Relaxed structures from a DFT study of HI adsorbed on Ir(111)

They can include metastable forms and reference structures, such as a clean host or a free molecule. Learned potentials proposed many of the starting structures, and made any amorphous part.

A slab (HIIr96), relaxed in rev-vdW-DF2 with the first 64 atoms held:
98
Lattice="10.9144 0 0 -5.4572 9.4522 0 0 0 27.5" pbc="T T F"
Ir 1.364 0.788 6
Ir 4.093 0.788 6
Ir 6.822 0.788 6
Ir 9.55 0.788 6
Ir 0 3.151 6
Ir 2.729 3.151 6
Ir 5.457 3.151 6
Ir 8.186 3.151 6
Ir -1.364 5.514 6
Ir 1.364 5.514 6
Ir 4.093 5.514 6
Ir 6.822 5.514 6
Ir -2.729 7.877 6
Ir 0 7.877 6
Ir 2.729 7.877 6
Ir 5.457 7.877 6
Ir 0 0 8.228
Ir 2.729 0 8.228
Ir 5.457 0 8.228
Ir 8.186 0 8.228
Ir -1.364 2.363 8.228
Ir 1.364 2.363 8.228
Ir 4.093 2.363 8.228
Ir 6.822 2.363 8.228
Ir -2.729 4.726 8.228
Ir 0 4.726 8.228
Ir 2.729 4.726 8.228
Ir 5.457 4.726 8.228
Ir -4.093 7.089 8.228
Ir -1.364 7.089 8.228
Ir 1.364 7.089 8.228
Ir 4.093 7.089 8.228
Ir 0 1.575 10.456
Ir 2.729 1.575 10.456
Ir 5.457 1.575 10.456
Ir 8.186 1.575 10.456
Ir -1.364 3.938 10.456
Ir 1.364 3.938 10.456
Ir 4.093 3.938 10.456
Ir 6.822 3.938 10.456
Ir -2.729 6.301 10.456
Ir 0 6.301 10.456
Ir 2.729 6.301 10.456
Ir 5.457 6.301 10.456
Ir -4.093 8.665 10.456
Ir -1.364 8.665 10.456
Ir 1.364 8.665 10.456
Ir 4.093 8.665 10.456
Ir 1.364 0.788 12.684
Ir 4.093 0.788 12.684
Ir 6.822 0.788 12.684
Ir 9.55 0.788 12.684
Ir 0 3.151 12.684
Ir 2.729 3.151 12.684
Ir 5.457 3.151 12.684
Ir 8.186 3.151 12.684
Ir -1.364 5.514 12.684
Ir 1.364 5.514 12.684
Ir 4.093 5.514 12.684
Ir 6.822 5.514 12.684
Ir -2.729 7.877 12.684
Ir 0 7.877 12.684
Ir 2.729 7.877 12.684
Ir 5.457 7.877 12.684
Ir 0.003 0 14.897
Ir 2.738 -0.001 14.895
Ir 5.462 0.006 14.905
Ir 8.187 0.018 14.921
Ir 1.371 2.359 14.904
Ir 4.102 2.357 14.903
Ir 6.82 2.355 14.925
Ir 9.547 2.361 14.912
Ir -0.01 4.713 14.919
Ir 2.739 4.72 14.9
Ir 5.479 4.708 14.924
Ir 8.189 4.713 14.911
Ir -4.087 7.085 14.894
Ir -1.358 7.09 14.901
Ir 1.368 7.093 14.896
Ir 4.096 7.086 14.894
Ir 0.047 1.546 17.078
Ir 8.208 1.511 17.114
Ir 2.729 1.567 17.081
Ir 1.394 3.936 17.081
Ir 4.084 3.942 17.08
Ir -1.297 3.961 17.112
Ir 6.783 3.969 17.115
Ir -2.719 6.333 17.078
Ir 0.02 6.306 17.078
Ir 2.737 6.296 17.078
Ir 5.46 6.312 17.079
Ir -1.358 8.648 17.078
Ir 1.377 8.636 17.079
Ir 4.112 8.64 17.08
Ir -4.083 8.654 17.082
Ir 5.434 1.549 17.158
H 5.381 1.504 18.758
I 8.224 3.158 19.283

A slab (HIIr96), relaxed in rev-vdW-DF2 with the first 64 atoms held:
98
Lattice="10.9144 0 0 -5.4572 9.4522 0 0 0 27.5" pbc="T T F"
Ir 1.364 0.788 6
Ir 4.093 0.788 6
Ir 6.822 0.788 6
Ir 9.55 0.788 6
Ir 0 3.151 6
Ir 2.729 3.151 6
Ir 5.457 3.151 6
Ir 8.186 3.151 6
Ir -1.364 5.514 6
Ir 1.364 5.514 6
Ir 4.093 5.514 6
Ir 6.822 5.514 6
Ir -2.729 7.877 6
Ir 0 7.877 6
Ir 2.729 7.877 6
Ir 5.457 7.877 6
Ir 0 0 8.228
Ir 2.729 0 8.228
Ir 5.457 0 8.228
Ir 8.186 0 8.228
Ir -1.364 2.363 8.228
Ir 1.364 2.363 8.228
Ir 4.093 2.363 8.228
Ir 6.822 2.363 8.228
Ir -2.729 4.726 8.228
Ir 0 4.726 8.228
Ir 2.729 4.726 8.228
Ir 5.457 4.726 8.228
Ir -4.093 7.089 8.228
Ir -1.364 7.089 8.228
Ir 1.364 7.089 8.228
Ir 4.093 7.089 8.228
Ir 0 1.575 10.456
Ir 2.729 1.575 10.456
Ir 5.457 1.575 10.456
Ir 8.186 1.575 10.456
Ir -1.364 3.938 10.456
Ir 1.364 3.938 10.456
Ir 4.093 3.938 10.456
Ir 6.822 3.938 10.456
Ir -2.729 6.301 10.456
Ir 0 6.301 10.456
Ir 2.729 6.301 10.456
Ir 5.457 6.301 10.456
Ir -4.093 8.665 10.456
Ir -1.364 8.665 10.456
Ir 1.364 8.665 10.456
Ir 4.093 8.665 10.456
Ir 1.364 0.788 12.684
Ir 4.093 0.788 12.684
Ir 6.822 0.788 12.684
Ir 9.55 0.788 12.684
Ir 0 3.151 12.684
Ir 2.729 3.151 12.684
Ir 5.457 3.151 12.684
Ir 8.186 3.151 12.684
Ir -1.364 5.514 12.684
Ir 1.364 5.514 12.684
Ir 4.093 5.514 12.684
Ir 6.822 5.514 12.684
Ir -2.729 7.877 12.684
Ir 0 7.877 12.684
Ir 2.729 7.877 12.684
Ir 5.457 7.877 12.684
Ir -1.361 2.357 14.898
Ir 1.368 2.36 14.9
Ir 4.098 2.359 14.901
Ir 6.826 2.356 14.9
Ir -2.725 4.724 14.901
Ir 0.007 4.727 14.898
Ir 2.732 4.726 14.9
Ir 5.462 4.724 14.9
Ir -4.089 7.085 14.9
Ir -1.356 7.089 14.899
Ir 1.37 7.097 14.922
Ir 4.094 7.088 14.899
Ir -5.455 9.449 14.9
Ir -2.723 9.45 14.901
Ir 0.009 9.447 14.917
Ir 2.724 9.444 14.921
Ir 0.014 1.569 17.083
Ir 2.737 1.57 17.084
Ir 5.46 1.591 17.081
Ir 8.207 1.589 17.077
Ir -1.351 3.93 17.084
Ir 1.376 3.929 17.082
Ir 4.107 3.93 17.082
Ir 6.836 3.933 17.083
Ir -2.717 6.292 17.083
Ir -0.002 6.275 17.076
Ir 2.757 6.272 17.079
Ir 5.471 6.294 17.085
Ir -4.078 8.656 17.081
Ir -1.376 8.655 17.085
Ir 4.131 8.655 17.08
Ir 1.385 8.653 17.165
I 1.186 8.705 19.833
H 2.713 8.261 20.296

A slab (HIIr96), relaxed in rev-vdW-DF2 with the first 64 atoms held:
98
Lattice="10.9144 0 0 -5.4572 9.4522 0 0 0 27.5" pbc="T T F"
Ir 1.364 0.788 6
Ir 4.093 0.788 6
Ir 6.822 0.788 6
Ir 9.55 0.788 6
Ir 0 3.151 6
Ir 2.729 3.151 6
Ir 5.457 3.151 6
Ir 8.186 3.151 6
Ir -1.364 5.514 6
Ir 1.364 5.514 6
Ir 4.093 5.514 6
Ir 6.822 5.514 6
Ir -2.729 7.877 6
Ir 0 7.877 6
Ir 2.729 7.877 6
Ir 5.457 7.877 6
Ir 0 0 8.228
Ir 2.729 0 8.228
Ir 5.457 0 8.228
Ir 8.186 0 8.228
Ir -1.364 2.363 8.228
Ir 1.364 2.363 8.228
Ir 4.093 2.363 8.228
Ir 6.822 2.363 8.228
Ir -2.729 4.726 8.228
Ir 0 4.726 8.228
Ir 2.729 4.726 8.228
Ir 5.457 4.726 8.228
Ir -4.093 7.089 8.228
Ir -1.364 7.089 8.228
Ir 1.364 7.089 8.228
Ir 4.093 7.089 8.228
Ir 0 1.575 10.456
Ir 2.729 1.575 10.456
Ir 5.457 1.575 10.456
Ir 8.186 1.575 10.456
Ir -1.364 3.938 10.456
Ir 1.364 3.938 10.456
Ir 4.093 3.938 10.456
Ir 6.822 3.938 10.456
Ir -2.729 6.301 10.456
Ir 0 6.301 10.456
Ir 2.729 6.301 10.456
Ir 5.457 6.301 10.456
Ir -4.093 8.665 10.456
Ir -1.364 8.665 10.456
Ir 1.364 8.665 10.456
Ir 4.093 8.665 10.456
Ir 1.364 0.788 12.684
Ir 4.093 0.788 12.684
Ir 6.822 0.788 12.684
Ir 9.55 0.788 12.684
Ir 0 3.151 12.684
Ir 2.729 3.151 12.684
Ir 5.457 3.151 12.684
Ir 8.186 3.151 12.684
Ir -1.364 5.514 12.684
Ir 1.364 5.514 12.684
Ir 4.093 5.514 12.684
Ir 6.822 5.514 12.684
Ir -2.729 7.877 12.684
Ir 0 7.877 12.684
Ir 2.729 7.877 12.684
Ir 5.457 7.877 12.684
Ir 2.736 0.009 14.913
Ir 5.467 0.005 14.916
Ir -1.36 2.358 14.897
Ir 1.382 2.361 14.915
Ir 4.095 2.366 14.902
Ir 6.815 2.352 14.91
Ir 0.016 4.722 14.893
Ir 2.744 4.729 14.925
Ir 5.449 4.718 14.911
Ir 8.186 4.72 14.89
Ir -1.353 7.091 14.897
Ir 1.375 7.084 14.906
Ir 4.091 7.08 14.906
Ir 6.819 7.085 14.9
Ir 2.735 9.443 14.896
Ir 5.459 9.442 14.9
Ir 2.703 1.547 17.123
Ir 5.509 1.546 17.128
Ir -0.006 1.565 17.081
Ir 8.215 1.567 17.08
Ir -1.356 3.933 17.076
Ir 1.333 3.943 17.073
Ir 6.866 3.949 17.069
Ir 4.113 3.961 17.115
Ir -2.715 6.294 17.077
Ir -0.002 6.292 17.076
Ir 5.487 6.305 17.077
Ir -4.089 8.645 17.078
Ir -1.353 8.622 17.071
Ir 1.383 8.655 17.081
Ir 4.11 8.664 17.079
Ir 2.734 6.31 17.17
H 2.758 6.293 18.77
I 4.093 2.356 19.31

A slab (HIIr96), relaxed in rev-vdW-DF2 with the first 64 atoms held:
98
Lattice="10.9144 0 0 -5.4572 9.4522 0 0 0 27.5" pbc="T T F"
Ir 1.364 0.788 6
Ir 4.093 0.788 6
Ir 6.822 0.788 6
Ir 9.55 0.788 6
Ir 0 3.151 6
Ir 2.729 3.151 6
Ir 5.457 3.151 6
Ir 8.186 3.151 6
Ir -1.364 5.514 6
Ir 1.364 5.514 6
Ir 4.093 5.514 6
Ir 6.822 5.514 6
Ir -2.729 7.877 6
Ir 0 7.877 6
Ir 2.729 7.877 6
Ir 5.457 7.877 6
Ir 0 0 8.228
Ir 2.729 0 8.228
Ir 5.457 0 8.228
Ir 8.186 0 8.228
Ir -1.364 2.363 8.228
Ir 1.364 2.363 8.228
Ir 4.093 2.363 8.228
Ir 6.822 2.363 8.228
Ir -2.729 4.726 8.228
Ir 0 4.726 8.228
Ir 2.729 4.726 8.228
Ir 5.457 4.726 8.228
Ir -4.093 7.089 8.228
Ir -1.364 7.089 8.228
Ir 1.364 7.089 8.228
Ir 4.093 7.089 8.228
Ir 0 1.575 10.456
Ir 2.729 1.575 10.456
Ir 5.457 1.575 10.456
Ir 8.186 1.575 10.456
Ir -1.364 3.938 10.456
Ir 1.364 3.938 10.456
Ir 4.093 3.938 10.456
Ir 6.822 3.938 10.456
Ir -2.729 6.301 10.456
Ir 0 6.301 10.456
Ir 2.729 6.301 10.456
Ir 5.457 6.301 10.456
Ir -4.093 8.665 10.456
Ir -1.364 8.665 10.456
Ir 1.364 8.665 10.456
Ir 4.093 8.665 10.456
Ir 1.364 0.788 12.684
Ir 4.093 0.788 12.684
Ir 6.822 0.788 12.684
Ir 9.55 0.788 12.684
Ir 0 3.151 12.684
Ir 2.729 3.151 12.684
Ir 5.457 3.151 12.684
Ir 8.186 3.151 12.684
Ir -1.364 5.514 12.684
Ir 1.364 5.514 12.684
Ir 4.093 5.514 12.684
Ir 6.822 5.514 12.684
Ir -2.729 7.877 12.684
Ir 0 7.877 12.684
Ir 2.729 7.877 12.684
Ir 5.457 7.877 12.684
Ir 2.739 0 14.897
Ir 5.463 0.016 14.925
Ir 8.191 0 14.901
Ir -1.36 2.36 14.902
Ir 1.37 2.362 14.895
Ir 4.092 2.358 14.907
Ir 6.818 2.359 14.908
Ir -2.727 4.721 14.893
Ir 0.007 4.724 14.898
Ir 2.748 4.714 14.928
Ir 5.458 4.716 14.911
Ir -4.089 7.088 14.9
Ir -1.357 7.09 14.895
Ir 1.371 7.087 14.901
Ir 4.1 7.086 14.899
Ir -5.452 9.45 14.899
Ir 2.691 1.543 17.092
Ir 5.486 1.538 17.131
Ir 0.009 1.567 17.082
Ir 8.216 1.566 17.084
Ir -1.349 3.934 17.081
Ir 1.351 3.937 17.081
Ir 4.085 3.959 17.13
Ir 6.877 3.955 17.068
Ir -2.713 6.297 17.08
Ir 0.009 6.297 17.083
Ir 2.737 6.31 17.085
Ir 5.476 6.31 17.082
Ir -1.357 8.637 17.078
Ir 1.387 8.645 17.086
Ir -4.083 8.654 17.083
Ir 4.106 8.657 17.085
I 4.544 2.615 19.451
H 5.925 3.427 20.028
